Relaxed crystal structures

MoMnCo2B2 (P21/m), relaxed in r2SCAN:
{"group": "P2_1/m", "cell": {"a": 5.636, "b": 3.18, "c": 6.528, "beta": 90.46}, "sites": [["Mn", "2e", 0.0267, 0.25, 0.1717], ["Mo", "2e", 0.5203, 0.25, 0.3282], ["Co", "2e", 0.144, 0.25, 0.5671], ["Co", "2e", 0.6514, 0.25, 0.9447], ["B", "2e", 0.7841, 0.25, 0.6241], ["B", "2e", 0.2755, 0.25, 0.8689]]}

Ta2MnCo5B2 (P4/mbm), relaxed in r2SCAN:
{"group": "P4/mbm", "cell": {"a": 8.663, "c": 2.907}, "sites": [["Mn", "2a", 0, 0, 0], ["Ta", "4g", 0.1774, 0.6774, 0], ["Co", "2c", 0, 0.5, 0.5], ["Co", "8j", 0.0666, 0.2191, 0.5], ["B", "4g", 0.6211, 0.1211, 0]]}

YMnCo2B2 (P6/mmm), relaxed in r2SCAN:
{"group": "P6/mmm", "cell": {"a": 5.078, "c": 9.028}, "sites": [["Mn", "3f", 0.5, 0, 0], ["Y", "2e", 0, 0, 0.1753], ["Y", "1b", 0, 0, 0.5], ["Co", "6i", 0.5, 0, 0.3393], ["B", "4h", "1/3", "2/3", 0.1773], ["B", "2d", "1/3", "2/3", 0.5]]}

MnCo2Ru2B (P63/mmc), relaxed in r2SCAN:
{"group": "P6_3/mmc", "cell": {"a": 2.657, "c": 22.119}, "sites": [["Mn", "2a", 0, 0, 0], ["Ru", "4f", "1/3", "2/3", 0.095], ["Co", "4e", 0, 0, 0.1904], ["B", "2d", "1/3", "2/3", 0.75]]}

MnCo2Al2B (P63/mmc), relaxed in r2SCAN:
{"group": "P6_3/mmc", "cell": {"a": 2.714, "c": 21.534}, "sites": [["Mn", "2a", 0, 0, 0], ["Al", "4f", "1/3", "2/3", 0.0996], ["Co", "4e", 0, 0, 0.1898], ["B", "2d", "1/3", "2/3", 0.75]]}

MnCo4Ir2B5 (P-3m1), relaxed in r2SCAN:
{"group": "P-3m1", "cell": {"a": 2.827, "c": 16.701}, "sites": [["Mn", "1a", 0, 0, 0], ["Ir", "2d", "1/3", "2/3", 0.1279], ["Co", "2d", "1/3", "2/3", 0.287], ["Co", "2d", "1/3", "2/3", 0.434], ["B", "2c", 0, 0, 0.212], ["B", "2c", 0, 0, 0.3614], ["B", "1b", 0, 0, 0.5]]}

MnCo4Ru2B5 (P-3m1), relaxed in r2SCAN:
{"group": "P-3m1", "cell": {"a": 2.789, "c": 16.886}, "sites": [["Mn", "1a", 0, 0, 0], ["Ru", "2d", "1/3", "2/3", 0.1261], ["Co", "2d", "1/3", "2/3", 0.2856], ["Co", "2d", "1/3", "2/3", 0.4329], ["B", "2c", 0, 0, 0.2078], ["B", "2c", 0, 0, 0.3602], ["B", "1b", 0, 0, 0.5]]}

MnCo4Ru2B5 (P-3m1), relaxed in r2SCAN:
{"group": "P-3m1", "cell": {"a": 2.986, "c": 15.165}, "sites": [["Mn", "1a", 0, 0, 0], ["Ru", "2d", "1/3", "2/3", 0.8616], ["Co", "2d", "1/3", "2/3", 0.2804], ["Co", "2d", "1/3", "2/3", 0.4344], ["B", "2c", 0, 0, 0.2184], ["B", "2c", 0, 0, 0.3582], ["B", "1b", 0, 0, 0.5]]}

Sc2MnCo5B2 (P4/mbm), relaxed in r2SCAN:
{"group": "P4/mbm", "cell": {"a": 8.73, "c": 2.945}, "sites": [["Mn", "2a", 0, 0, 0], ["Sc", "4g", 0.1761, 0.6761, 0], ["Co", "2c", 0, 0.5, 0.5], ["Co", "8j", 0.0684, 0.2227, 0.5], ["B", "4g", 0.6204, 0.1204, 0]]}

MnCo2B2 (Cmmm), relaxed in r2SCAN:
{"group": "Cmmm", "cell": {"a": 2.936, "b": 11.204, "c": 2.807}, "sites": [["Mn", "2a", 0, 0, 0], ["Co", "4j", 0, 0.3561, 0.5], ["B", "4i", 0, 0.2062, 0]]}

HfMnCo2B2 (P6/mmm), relaxed in r2SCAN:
{"group": "P6/mmm", "cell": {"a": 4.878, "c": 9.072}, "sites": [["Mn", "3f", 0.5, 0, 0], ["Hf", "2e", 0, 0, 0.1696], ["Hf", "1b", 0, 0, 0.5], ["Co", "6i", 0.5, 0, 0.3381], ["B", "4h", "1/3", "2/3", 0.1733], ["B", "2d", "1/3", "2/3", 0.5]]}
